Relaxed structures from a DFT study of Ti substituting for Ru at the Σ3 (112)[1-10] symmetric tilt grain boundary in CsCl-type RuAl

They can include metastable forms and reference structures, such as a clean host or a free molecule. Learned potentials proposed many of the starting structures, and made any amorphous part.

A periodic cell (Al64Ru63Ti), relaxed in r2SCAN:
128
Lattice="11.9321 0 0 0 11.9321 0 0 0 11.9321" pbc="T T T"
Ru 0.002 2.843 -0.001
Ru 2.993 2.989 -0.001
Ru 5.968 2.972 -0.001
Ru 0.002 5.963 -0.001
Ru 2.977 5.963 -0.001
Ru 5.968 5.963 -0.001
Ru 8.96 5.963 -0.001
Ru 2.994 8.936 0
Ru 5.968 8.954 -0.001
Ru 0.003 9.083 0
Ti 0.002 11.929 0
Ru 2.857 11.929 0
Ru 5.968 11.929 -0.001
Al 4.468 1.482 1.483
Al 7.469 1.482 1.483
Al 1.485 4.461 1.482
Al 4.482 4.475 1.484
Al 7.455 4.476 1.484
Al 10.451 4.461 1.482
Al 1.485 7.464 1.482
Al 4.481 7.45 1.484
Al 7.455 7.45 1.484
Al 10.451 7.464 1.482
Al 4.468 10.445 1.483
Al 7.469 10.444 1.482
Al 1.582 1.576 1.58
Al 10.353 1.576 1.58
Al 1.583 10.351 1.58
Al 10.354 10.35 1.58
Ru 0.001 11.929 2.856
Ru 0.002 2.989 2.992
Ru 3.016 3.011 3.013
Ru 5.969 2.978 2.981
Ru 8.92 3.012 3.013
Ru 0.002 5.963 2.975
Ru 2.982 5.963 2.979
Ru 5.968 5.963 2.977
Ru 8.954 5.963 2.98
Ru 0.002 8.937 2.991
Ru 3.016 8.915 3.013
Ru 5.968 8.948 2.981
Ru 8.921 8.915 3.013
Ru 2.995 11.929 2.992
Ru 5.968 11.929 2.975
Ru 8.94 11.929 2.991
Al 1.486 1.482 4.464
Al 4.482 1.482 4.478
Al 7.455 1.482 4.479
Al 10.449 1.481 4.465
Al 1.487 4.476 4.478
Al 4.489 4.484 4.485
Al 7.447 4.485 4.486
Al 10.45 4.476 4.479
Al 1.488 7.449 4.478
Al 4.489 7.441 4.485
Al 7.447 7.442 4.485
Al 10.449 7.45 4.478
Al 1.486 10.445 4.465
Al 4.482 10.444 4.479
Al 7.455 10.444 4.479
Al 10.45 10.445 4.465
Ru 0.002 2.972 5.966
Ru 2.984 2.978 5.965
Ru 5.968 2.975 5.966
Ru 8.953 2.978 5.966
Ru 0.002 5.963 5.965
Ru 2.98 5.963 5.966
Ru 5.968 5.963 5.966
Ru 8.956 5.963 5.965
Ru 2.983 8.948 5.965
Ru 8.953 8.948 5.965
Ru 0.002 8.954 5.965
Ru 5.968 8.95 5.965
Ru 0.002 11.929 5.965
Ru 2.977 11.929 5.965
Ru 5.968 11.929 5.965
Ru 8.959 11.929 5.966
Al 4.489 4.484 7.446
Al 7.448 4.484 7.445
Al 4.489 7.442 7.445
Al 7.448 7.442 7.445
Al 1.488 1.481 7.466
Al 4.481 1.482 7.452
Al 7.455 1.482 7.452
Al 10.449 1.482 7.466
Al 1.488 4.476 7.452
Al 10.449 4.476 7.453
Al 10.449 7.45 7.453
Al 1.487 7.451 7.452
Al 1.487 10.445 7.466
Al 4.481 10.444 7.452
Al 7.455 10.444 7.452
Al 10.45 10.444 7.466
Ru 0.002 2.989 8.939
Ru 3.016 3.011 8.918
Ru 5.968 2.978 8.95
Ru 8.92 3.011 8.918
Ru 0.003 8.937 8.939
Ru 3.016 8.914 8.918
Ru 5.968 8.948 8.949
Ru 8.921 8.915 8.918
Ru 2.996 11.929 8.94
Ru 8.941 11.929 8.939
Ru 0.003 5.963 8.956
Ru 2.982 5.963 8.951
Ru 5.969 5.963 8.953
Ru 8.954 5.963 8.951
Ru 5.968 11.929 8.955
Ru 0.003 11.929 9.074
Al 4.468 1.482 10.448
Al 7.469 1.481 10.447
Al 1.583 1.575 10.351
Al 10.354 1.575 10.35
Al 1.485 4.462 10.448
Al 4.482 4.476 10.446
Al 7.455 4.476 10.446
Al 10.452 4.462 10.448
Al 4.482 7.45 10.446
Al 1.485 7.465 10.448
Al 7.455 7.451 10.446
Al 10.452 7.465 10.448
Al 1.583 10.35 10.351
Al 4.468 10.444 10.448
Al 7.468 10.444 10.448
Al 10.355 10.351 10.351
Ru 8.943 2.989 11.93
Ru 8.943 8.937 11.931
Ru 9.08 11.929 11.931

A periodic cell (Al88Ru87Ti), relaxed in r2SCAN with the first 24 atoms held:
176
Lattice="8.4373 5.1668 0 -8.4373 5.1668 0 0 0 27.0687" pbc="T T T"
Al 1.055 0.953 0
Ru -3.164 3.517 0
Ru 1.055 3.517 0
Ru 5.273 3.517 0
Al -3.164 6.119 0
Al 1.055 6.119 0
Al 5.273 6.119 0
Ru 1.055 8.684 0
Ru -5.273 5.135 1.256
Ru -1.054 5.135 1.256
Ru 3.164 5.135 1.256
Ru 7.382 5.135 1.256
Al -1.054 2.572 1.362
Al 3.164 2.572 1.362
Al -1.055 7.739 1.362
Al 3.164 7.739 1.362
Al -1.054 2.572 25.707
Al 3.164 2.572 25.707
Al -1.055 7.739 25.707
Al 3.164 7.739 25.707
Ru -5.273 5.135 25.813
Ru -1.054 5.135 25.813
Ru 3.164 5.135 25.813
Ru 7.382 5.135 25.813
Ru 1.053 1.69 2.455
Al -3.165 4.28 2.517
Al 1.052 4.28 2.513
Al 5.272 4.281 2.519
Ru -3.165 6.858 2.454
Ru 1.053 6.857 2.455
Ru 5.272 6.856 2.455
Al 1.054 9.446 2.512
Al -1.059 0.894 3.743
Ru -5.275 3.472 3.733
Ru -1.055 3.472 3.735
Ru 3.161 3.472 3.733
Al -5.273 6.061 3.743
Al -1.058 6.061 3.743
Al 3.165 6.061 3.743
Ru -1.054 8.638 3.733
Al -3.165 2.595 4.912
Al 1.055 2.597 4.919
Ru -7.384 5.188 4.921
Ru -3.165 5.191 4.931
Ru 1.055 5.188 4.922
Ru 5.273 5.188 4.934
Al -3.165 7.766 4.918
Al 1.053 7.763 4.919
Ru -1.055 1.775 6.163
Al -5.278 4.36 6.162
Al -1.05 4.361 6.163
Al 3.161 4.357 6.165
Ru -5.272 6.942 6.163
Ru -1.059 6.943 6.163
Ru 3.163 6.941 6.164
Al -1.051 9.524 6.166
Al 1.056 0.883 7.349
Ru -3.164 3.484 7.346
Al 1.052 6.051 7.35
Ru 1.054 3.47 7.363
Ru 5.273 3.483 7.36
Al -3.164 6.069 7.376
Al 5.274 6.064 7.365
Ru 1.057 8.637 7.363
Al 3.173 2.648 8.606
Al -1.079 2.663 8.606
Ru -5.27 5.227 8.592
Ru -1.059 5.227 8.593
Ru 3.164 5.226 8.595
Ru 7.382 5.226 8.596
Al -1.063 7.815 8.606
Al 3.19 7.83 8.607
Ru 1.02 1.796 9.762
Al -3.164 4.343 9.76
Al 1.045 4.371 9.785
Al 5.273 4.36 9.792
Ru 5.274 6.948 9.798
Ru 1.09 6.964 9.763
Al 1.065 9.538 9.784
Ru -3.163 6.916 9.877
Al -5.37 6.16 10.936
Al -0.957 6.16 10.937
Al -1.057 0.966 11.001
Al 3.167 6.131 11
Ru 3.14 3.545 11.062
Ru -5.229 3.592 11.125
Ru -1.1 3.594 11.125
Ru -1.031 8.712 11.061
Al -3.164 2.623 12.189
Al 1.032 2.667 12.154
Al 1.078 7.834 12.154
Al -3.164 8.024 12.165
Ru -7.394 5.271 12.27
Ru 1.064 5.271 12.27
Ru 5.272 5.305 12.28
Ti -3.164 5.421 12.49
Ru -1.045 1.638 13.532
Al 3.161 4.222 13.525
Ru -5.264 6.78 13.464
Ru -1.065 6.779 13.464
Ru 3.151 6.805 13.531
Al -1.054 9.388 13.525
Al -5.37 4.165 13.613
Al -0.96 4.163 13.613
Ru -7.409 5.143 14.811
Ru -3.165 5.055 14.804
Ru 1.077 5.143 14.811
Ru 5.271 5.107 14.808
Al -3.164 2.49 14.907
Al 1.058 2.531 14.909
Al -3.164 7.641 14.862
Al 1.052 7.698 14.91
Al -1.066 0.839 16.048
Ru -5.277 3.417 16.014
Ru -1.051 3.417 16.014
Ru 3.18 3.423 15.975
Al -5.291 6.004 16.025
Al -1.039 6.004 16.025
Al 3.174 6.006 16.048
Ru -1.07 8.59 15.974
Ru 1.056 1.657 17.278
Al -3.163 4.223 17.299
Al 1.061 4.233 17.281
Al 5.275 4.231 17.285
Ru -3.165 6.821 17.25
Ru 1.052 6.823 17.278
Ru 5.273 6.82 17.287
Al 1.05 9.4 17.281
Al 3.166 2.548 18.448
Al -1.06 7.715 18.447
Al -1.054 2.548 18.466
Ru -5.271 5.129 18.461
Ru -1.057 5.13 18.461
Ru 3.164 5.122 18.467
Ru 7.383 5.122 18.467
Al 3.161 7.715 18.466
Al 1.054 0.804 19.706
Ru -3.166 3.388 19.713
Ru 1.056 3.389 19.704
Ru 5.272 3.386 19.703
Al -3.165 5.972 19.698
Al 1.055 5.97 19.706
Al 5.273 5.967 19.711
Ru 1.05 8.555 19.704
Ru -1.056 1.702 20.903
Al -5.277 4.289 20.897
Al -1.055 4.289 20.897
Al 3.164 4.288 20.899
Ru -5.274 6.871 20.9
Ru -1.055 6.87 20.899
Ru 3.163 6.869 20.903
Al -1.059 9.455 20.899
Al 1.053 2.541 22.149
Ru -7.385 5.132 22.139
Ru -3.166 5.133 22.136
Ru 1.052 5.132 22.139
Ru 5.271 5.131 22.14
Al -3.165 7.709 22.148
Al 1.055 7.708 22.149
Al -3.165 2.54 22.154
Al -1.058 0.855 23.324
Ru -5.275 3.433 23.331
Ru -1.055 3.433 23.33
Ru 3.162 3.432 23.331
Al -5.276 6.021 23.323
Al -1.058 6.022 23.323
Al 3.161 6.022 23.325
Ru -1.055 8.598 23.33
Ru 1.053 1.665 24.614
Al -3.165 4.254 24.552
Al 1.054 4.253 24.553
Al 5.272 4.252 24.552
Ru -3.166 6.832 24.613
Ru 1.052 6.832 24.614
Ru 5.271 6.831 24.615
Al 1.054 9.42 24.553

A periodic cell (Al88Ru87Ti), relaxed in r2SCAN with the first 24 atoms held:
176
Lattice="8.4373 5.1668 0 -8.4373 5.1668 0 0 0 27.0687" pbc="T T T"
Al 1.055 0.953 0
Ru -3.164 3.517 0
Ru 1.055 3.517 0
Ru 5.273 3.517 0
Al -3.164 6.119 0
Al 1.055 6.119 0
Al 5.273 6.119 0
Ru 1.055 8.684 0
Ru -5.273 5.135 1.256
Ru -1.054 5.135 1.256
Ru 3.164 5.135 1.256
Ru 7.382 5.135 1.256
Al -1.054 2.572 1.362
Al 3.164 2.572 1.362
Al -1.055 7.739 1.362
Al 3.164 7.739 1.362
Al -1.054 2.572 25.707
Al 3.164 2.572 25.707
Al -1.055 7.739 25.707
Al 3.164 7.739 25.707
Ru -5.273 5.135 25.813
Ru -1.054 5.135 25.813
Ru 3.164 5.135 25.813
Ru 7.382 5.135 25.813
Ru 1.054 1.678 2.454
Al -3.161 4.267 2.515
Al 1.051 4.267 2.514
Al 5.273 4.267 2.517
Ru -3.168 6.847 2.455
Ru 1.056 6.846 2.455
Ru 5.272 6.845 2.454
Al 1.052 9.434 2.517
Al -1.056 0.871 3.743
Ru -1.054 3.446 3.738
Ru -5.272 3.451 3.731
Ru 3.161 3.451 3.731
Al -5.278 6.039 3.745
Al -1.057 6.03 3.723
Al 3.166 6.039 3.744
Ru -1.056 8.617 3.74
Al -3.166 2.567 4.919
Al 1.056 2.566 4.92
Ru -7.388 5.16 4.93
Ru -3.165 5.159 4.925
Ru 1.055 5.158 4.924
Ru 5.277 5.159 4.931
Al -3.175 7.736 4.917
Al 1.065 7.737 4.917
Ru -1.054 6.895 6.124
Ru -1.055 1.73 6.163
Al -5.271 4.312 6.159
Al -1.054 4.315 6.169
Al 3.162 4.311 6.16
Ru -5.277 6.892 6.168
Ru 3.168 6.893 6.168
Al -1.054 9.487 6.19
Al 1.045 0.837 7.371
Ru -3.163 3.424 7.359
Ru 1.056 3.424 7.359
Ru 5.268 3.429 7.355
Al -3.14 6.02 7.356
Al 1.032 6.02 7.356
Al 5.284 6.003 7.372
Ru 1.062 8.595 7.356
Al -1.054 7.71 8.509
Al -1.054 2.585 8.605
Al 3.167 2.602 8.613
Ru -5.234 5.189 8.577
Ru -1.054 5.159 8.601
Ru 3.125 5.189 8.577
Al 3.164 7.768 8.614
Ru 7.384 5.099 8.722
Al 5.145 4.314 9.723
Al 1.185 9.48 9.726
Ru 1.064 1.713 9.793
Al -3.161 4.294 9.782
Al 1.053 4.295 9.781
Ru -3.116 6.919 9.831
Ru 1.008 6.921 9.83
Ru 5.266 6.879 9.794
Al -1.054 1.087 11.009
Al -5.287 6.039 11.023
Al -1.053 6.005 11.03
Al 3.179 6.039 11.023
Ru -5.253 3.47 11.086
Ru -1.054 3.525 11.083
Ru 3.145 3.47 11.085
Ti -1.056 8.765 11.119
Al -3.156 2.557 12.183
Al 1.047 2.56 12.182
Ru -7.529 5.085 12.189
Ru 5.422 5.082 12.189
Al -3.277 7.675 12.237
Al 1.165 7.677 12.235
Ru -3.171 5.165 12.279
Ru 1.061 5.166 12.278
Ru -1.056 1.676 13.541
Al -5.319 4.23 13.528
Al 3.205 4.231 13.528
Ru -5.316 6.818 13.549
Ru 3.202 6.819 13.55
Ru -1.057 6.912 13.503
Al -1.056 4.264 13.553
Al -1.054 9.459 13.74
Ru -7.366 5.225 14.824
Ru -3.182 5.226 14.789
Ru 1.066 5.228 14.789
Ru 5.253 5.223 14.822
Al -3.154 2.623 14.902
Al 1.046 2.625 14.901
Al -3.178 7.791 14.919
Al 1.07 7.793 14.918
Ru -5.256 3.504 16.001
Ru -1.054 3.503 15.992
Ru 3.149 3.504 16.001
Al -1.057 6.062 16.043
Al -1.056 0.901 16.055
Al -5.275 6.085 16.075
Al 3.163 6.084 16.074
Ru -1.054 8.625 16.054
Ru 1.047 1.732 17.282
Al -3.158 4.309 17.284
Al 1.052 4.309 17.284
Al 5.266 4.313 17.274
Ru -3.162 6.894 17.285
Ru 1.052 6.894 17.284
Ru 5.279 6.898 17.282
Al 1.065 9.48 17.275
Al -1.056 2.611 18.462
Al 3.16 2.606 18.46
Ru -5.27 5.182 18.478
Ru -1.054 5.185 18.473
Ru 3.162 5.181 18.478
Ru 7.383 5.181 18.471
Al -1.056 7.767 18.491
Al 3.165 7.773 18.46
Al 1.055 0.855 19.709
Ru -3.166 3.44 19.708
Ru 1.053 3.44 19.708
Ru 5.267 3.441 19.706
Al -3.162 6.022 19.715
Al 1.054 6.022 19.715
Al 5.274 6.022 19.71
Ru 1.057 8.608 19.706
Ru -1.054 1.743 20.904
Al -5.274 4.328 20.907
Al -1.057 4.327 20.904
Al 3.161 4.328 20.907
Ru -5.274 6.91 20.904
Ru -1.054 6.907 20.914
Ru 3.165 6.91 20.904
Al -1.057 9.492 20.903
Ru -7.385 5.165 22.141
Ru -3.166 5.165 22.144
Ru 1.052 5.165 22.145
Ru 5.272 5.164 22.141
Al -3.164 2.573 22.152
Al 1.054 2.573 22.152
Al -3.165 7.741 22.15
Al 1.056 7.741 22.151
Al -1.058 0.877 23.326
Ru -5.274 3.455 23.335
Ru -1.055 3.454 23.334
Ru 3.163 3.455 23.335
Al -5.277 6.044 23.326
Al -1.058 6.042 23.331
Al 3.162 6.044 23.326
Ru -1.055 8.621 23.335
Ru 1.053 1.679 24.616
Al -3.164 4.268 24.555
Al 1.054 4.268 24.555
Al 5.273 4.268 24.553
Ru -3.167 6.847 24.616
Ru 1.053 6.846 24.616
Ru 5.272 6.846 24.616
Al 1.054 9.435 24.554

A periodic cell (Al88Ru87Ti), relaxed in r2SCAN with the first 24 atoms held:
176
Lattice="8.4373 5.1668 0 -8.4373 5.1668 0 0 0 27.0687" pbc="T T T"
Al 1.055 0.953 0
Ru -3.164 3.517 0
Ru 1.055 3.517 0
Ru 5.273 3.517 0
Al -3.164 6.119 0
Al 1.055 6.119 0
Al 5.273 6.119 0
Ru 1.055 8.684 0
Ru -5.273 5.135 1.256
Ru -1.054 5.135 1.256
Ru 3.164 5.135 1.256
Ru 7.382 5.135 1.256
Al -1.054 2.572 1.362
Al 3.164 2.572 1.362
Al -1.055 7.739 1.362
Al 3.164 7.739 1.362
Al -1.054 2.572 25.707
Al 3.164 2.572 25.707
Al -1.055 7.739 25.707
Al 3.164 7.739 25.707
Ru -5.273 5.135 25.813
Ru -1.054 5.135 25.813
Ru 3.164 5.135 25.813
Ru 7.382 5.135 25.813
Ru 1.053 1.68 2.453
Al -3.166 4.268 2.513
Al 1.054 4.269 2.513
Al 5.271 4.268 2.515
Ru -3.165 6.847 2.454
Ru 1.053 6.847 2.454
Ru 5.272 6.846 2.453
Al 1.053 9.435 2.514
Al -1.057 0.876 3.742
Ru -5.275 3.454 3.734
Ru -1.056 3.452 3.729
Ru 3.162 3.454 3.734
Al -5.277 6.043 3.738
Al -1.056 6.042 3.742
Al 3.163 6.043 3.738
Ru -1.056 8.621 3.734
Al -3.162 2.573 4.913
Al 1.049 2.573 4.914
Ru -7.384 5.163 4.925
Ru -3.169 5.165 4.922
Ru 1.057 5.165 4.923
Ru 5.273 5.164 4.926
Al -3.165 7.741 4.918
Al 1.053 7.74 4.918
Al -1.055 4.317 6.141
Ru -1.056 1.734 6.163
Al -5.277 4.324 6.165
Al 3.166 4.324 6.164
Ru -5.278 6.906 6.156
Ru -1.056 6.907 6.161
Ru 3.167 6.907 6.156
Al -1.055 9.489 6.165
Al -3.174 6.022 7.35
Al 1.064 6.021 7.35
Al 1.054 0.849 7.36
Ru -3.161 3.437 7.352
Ru 1.052 3.435 7.354
Ru 5.276 3.438 7.362
Al 5.272 6.017 7.36
Ru 1.052 8.604 7.363
Al -1.054 2.594 8.603
Al 3.155 2.6 8.596
Ru -5.274 5.176 8.594
Ru -1.055 5.173 8.551
Ru 3.165 5.175 8.594
Ru 7.382 5.166 8.605
Al -1.054 7.766 8.611
Al 3.175 7.768 8.596
Ru 1.048 1.718 9.787
Al -3.139 4.308 9.768
Al 1.032 4.308 9.768
Al 5.279 4.298 9.792
Ru -3.171 6.895 9.778
Ru 1.064 6.894 9.777
Ru 5.282 6.886 9.788
Al 1.05 9.465 9.792
Al -1.053 6.017 10.91
Al -1.054 0.867 11.021
Ru -5.225 3.523 11.044
Ru 3.117 3.523 11.043
Al -5.277 6.091 11.008
Al 3.17 6.091 11.008
Ru -1.054 3.476 11.066
Ru -1.054 8.552 11.189
Al -3.279 7.796 12.118
Al 1.171 7.795 12.116
Al -3.16 2.588 12.17
Al 1.051 2.587 12.17
Ru -7.366 5.198 12.258
Ru -3.118 5.237 12.284
Ru 1.009 5.235 12.282
Ru 5.256 5.199 12.258
Ru -1.057 1.659 13.534
Al -1.056 4.099 13.527
Al -5.257 4.253 13.534
Al 3.146 4.253 13.534
Ru -5.283 6.849 13.533
Ru 3.169 6.849 13.533
Al -1.058 9.53 13.527
Ti -1.055 6.785 13.574
Ru -7.37 5.204 14.806
Ru 5.256 5.204 14.807
Ru -3.105 5.256 14.769
Ru 0.989 5.259 14.767
Al -3.16 2.594 14.891
Al 1.05 2.596 14.892
Al -3.294 7.81 14.953
Al 1.186 7.812 14.953
Ru -1.054 8.542 15.862
Al -1.056 0.867 16.046
Ru -5.219 3.528 16.024
Ru -1.055 3.478 15.995
Ru 3.11 3.528 16.024
Al -5.279 6.094 16.058
Al 3.168 6.093 16.058
Al -1.057 6.009 16.187
Ru 1.046 1.721 17.277
Al -3.136 4.312 17.298
Al 1.028 4.312 17.296
Al 5.279 4.302 17.274
Ru -3.175 6.898 17.29
Ru 1.064 6.898 17.29
Ru 5.28 6.888 17.277
Al 1.052 9.469 17.274
Al -1.056 2.594 18.462
Al 3.151 2.6 18.473
Ru -5.273 5.176 18.472
Ru -1.055 5.171 18.526
Ru 3.164 5.175 18.471
Ru 7.383 5.166 18.462
Al -1.056 7.766 18.458
Al 3.175 7.768 18.472
Al 1.056 0.848 19.706
Ru -3.162 3.436 19.715
Ru 1.049 3.435 19.713
Ru 5.274 3.438 19.705
Al -3.175 6.022 19.719
Al 1.066 6.021 19.718
Al 5.272 6.016 19.705
Ru 1.05 8.603 19.704
Ru -1.055 1.733 20.904
Al -5.278 4.323 20.902
Al -1.057 4.315 20.932
Al 3.163 4.323 20.903
Ru -5.277 6.905 20.913
Ru -1.055 6.906 20.907
Ru 3.168 6.906 20.913
Al -1.056 9.488 20.903
Ru -7.385 5.162 22.142
Ru -3.171 5.164 22.147
Ru 1.056 5.164 22.146
Ru 5.272 5.162 22.142
Al -3.161 2.571 22.155
Al 1.05 2.572 22.154
Al -3.165 7.739 22.15
Al 1.054 7.74 22.15
Al -1.058 0.874 23.326
Ru -1.056 3.449 23.341
Ru -5.274 3.453 23.335
Ru 3.163 3.453 23.334
Al -5.279 6.042 23.331
Al -1.058 6.04 23.327
Al 3.163 6.042 23.33
Ru -1.056 8.619 23.335
Ru 1.052 1.678 24.617
Al -3.165 4.267 24.556
Al 1.054 4.267 24.555
Al 5.272 4.267 24.553
Ru -3.165 6.846 24.616
Ru 1.052 6.846 24.616
Ru 5.272 6.844 24.616
Al 1.054 9.434 24.554

A slab (Al88Ru87Ti, net moment 4.4 μB), relaxed in r2SCAN with the first 24 atoms held:
176
Lattice="8.4373 5.1668 0 -8.4373 5.1668 0 0 0 38.54" pbc="T T F"
Al -1.054 2.571 17.3
Al 3.165 2.571 17.3
Al -1.054 7.738 17.3
Al 3.165 7.738 17.3
Ru -5.272 5.135 17.399
Ru -1.054 5.135 17.399
Ru 3.165 5.136 17.399
Ru 7.383 5.135 17.399
Al 1.055 0.956 18.665
Ru -3.163 3.521 18.657
Ru 1.055 3.522 18.657
Ru 5.274 3.521 18.657
Al -3.163 6.123 18.665
Al 1.055 6.123 18.665
Al 5.274 6.123 18.665
Ru 1.055 8.688 18.657
Ru -5.272 5.139 19.915
Ru -1.054 5.139 19.915
Ru 3.165 5.139 19.915
Ru 7.383 5.139 19.915
Al -1.054 2.576 20.02
Al 3.165 2.576 20.02
Al -1.054 7.743 20.02
Al 3.165 7.743 20.02
Al 1.008 2.393 6.475
Ru -3.162 5.276 6.45
Al 1.099 7.559 6.475
Al -3.164 2.796 6.586
Ru -7.404 5.019 6.578
Ru 1.082 5.019 6.576
Al -3.164 7.822 6.595
Ru -5.322 3.516 7.539
Ru -1.008 3.515 7.539
Ru 3.086 3.496 7.544
Ru -0.977 8.664 7.545
Al -1.079 0.933 7.662
Al -5.227 6.078 7.658
Al -1.095 6.078 7.658
Al 3.19 6.101 7.664
Al 5.274 4.335 8.793
Al -3.163 4.366 8.84
Ru 5.274 6.921 8.823
Ru 1.06 1.682 8.863
Ru 1.052 6.849 8.864
Ru -3.162 6.941 8.903
Al 1.042 4.27 8.953
Al 1.068 9.437 8.954
Al -1.041 2.604 10.024
Al 3.152 2.611 10.036
Ru 3.186 5.178 10.041
Ru 7.36 5.18 10.042
Al -1.039 7.778 10.036
Al 3.153 7.77 10.025
Ru -5.266 5.18 10.079
Ru -1.061 5.181 10.08
Al 1.042 0.841 11.295
Ru -3.164 3.447 11.268
Ru 1.052 3.42 11.306
Ru 5.274 3.453 11.259
Al -3.163 6.031 11.307
Al 1.069 6.008 11.295
Al 5.273 6.029 11.286
Ru 1.057 8.587 11.306
Ru -1.06 1.731 12.48
Al -5.269 4.312 12.501
Al -1.059 4.312 12.502
Al 3.169 4.319 12.483
Ru -5.279 6.896 12.482
Ru -1.048 6.897 12.483
Ru 3.17 6.899 12.481
Al -1.06 9.486 12.484
Al -3.164 2.574 13.726
Al 1.05 2.563 13.744
Ru -7.386 5.155 13.729
Ru -3.164 5.161 13.727
Ru 1.057 5.154 13.729
Ru 5.273 5.16 13.726
Al -3.163 7.738 13.719
Al 1.059 7.73 13.744
Al -1.057 0.874 14.909
Ru -5.274 3.448 14.926
Ru -1.054 3.449 14.926
Ru 3.166 3.449 14.917
Al -5.276 6.039 14.91
Al -1.055 6.04 14.909
Al 3.163 6.04 14.909
Ru -1.056 8.617 14.917
Al -3.165 4.267 16.14
Al 1.057 4.267 16.141
Al 5.273 4.265 16.14
Al 1.052 9.434 16.141
Ru 1.054 1.68 16.207
Ru -3.165 6.844 16.199
Ru 1.053 6.847 16.207
Ru 5.272 6.847 16.203
Ru 1.054 1.69 21.119
Ru -3.164 6.854 21.118
Ru 1.054 6.856 21.119
Ru 5.272 6.855 21.118
Al -3.164 4.275 21.175
Al 1.054 4.277 21.177
Al 5.273 4.276 21.178
Al 1.054 9.444 21.176
Al -1.057 0.877 22.402
Ru -5.274 3.457 22.395
Ru -1.055 3.457 22.394
Ru 3.162 3.458 22.396
Al -5.275 6.045 22.402
Al -1.056 6.044 22.402
Al 3.163 6.044 22.401
Ru -1.053 8.624 22.396
Al -3.163 2.582 23.59
Al 1.053 2.584 23.593
Ru -7.383 5.172 23.594
Ru -3.165 5.168 23.592
Ru 1.054 5.173 23.595
Ru 5.273 5.171 23.597
Al -3.164 7.746 23.583
Al 1.056 7.751 23.594
Ru -1.056 1.736 24.826
Al -5.275 4.319 24.821
Al -1.054 4.319 24.821
Al 3.16 4.321 24.827
Ru -5.275 6.904 24.826
Ru -1.052 6.904 24.826
Ru 3.167 6.903 24.825
Al -1.051 9.489 24.827
Al 1.053 0.863 26.033
Ru -3.164 3.444 26.043
Ru 5.274 3.437 26.032
Al -3.163 6.023 26.023
Al 1.058 6.031 26.033
Al 5.274 6.025 26.036
Ru 1.053 3.444 26.051
Ru 1.057 8.611 26.052
Ru -5.274 5.171 27.245
Ru -1.051 5.171 27.247
Al -1.058 2.59 27.258
Al 3.161 2.594 27.256
Ru 3.158 5.171 27.26
Ru 7.391 5.171 27.261
Al -1.049 7.76 27.258
Al 3.169 7.756 27.257
Al 5.274 4.311 28.445
Ru -3.163 6.901 28.449
Ru 1.047 1.742 28.472
Al -3.162 4.337 28.496
Al 1.055 4.339 28.52
Ru 1.064 6.909 28.473
Ru 5.274 6.901 28.476
Al 1.058 9.506 28.52
Al -5.276 6.038 29.628
Al -1.05 6.041 29.63
Al -1.041 0.87 29.671
Ru -5.261 3.465 29.68
Ru -1.066 3.467 29.681
Ru 3.169 3.464 29.688
Al 3.153 6.035 29.671
Ru -1.057 8.634 29.688
Al -3.163 2.687 30.849
Al 1.055 2.672 30.875
Ru 5.274 5.18 30.946
Al -3.161 7.81 30.869
Al 1.057 7.839 30.875
Ru -7.345 5.258 31.036
Ru -3.166 5.311 30.988
Ru 1.017 5.257 31.036
Ru -5.293 6.803 32.004
Ru -1.032 6.805 32.006
Ru -1.096 1.669 32.103
Al -5.214 4.202 32.06
Al -1.117 4.206 32.061
Al 3.136 4.24 32.074
Ru 3.207 6.834 32.102
Al -1.026 9.408 32.075
Ti 5.277 6.317 33.064
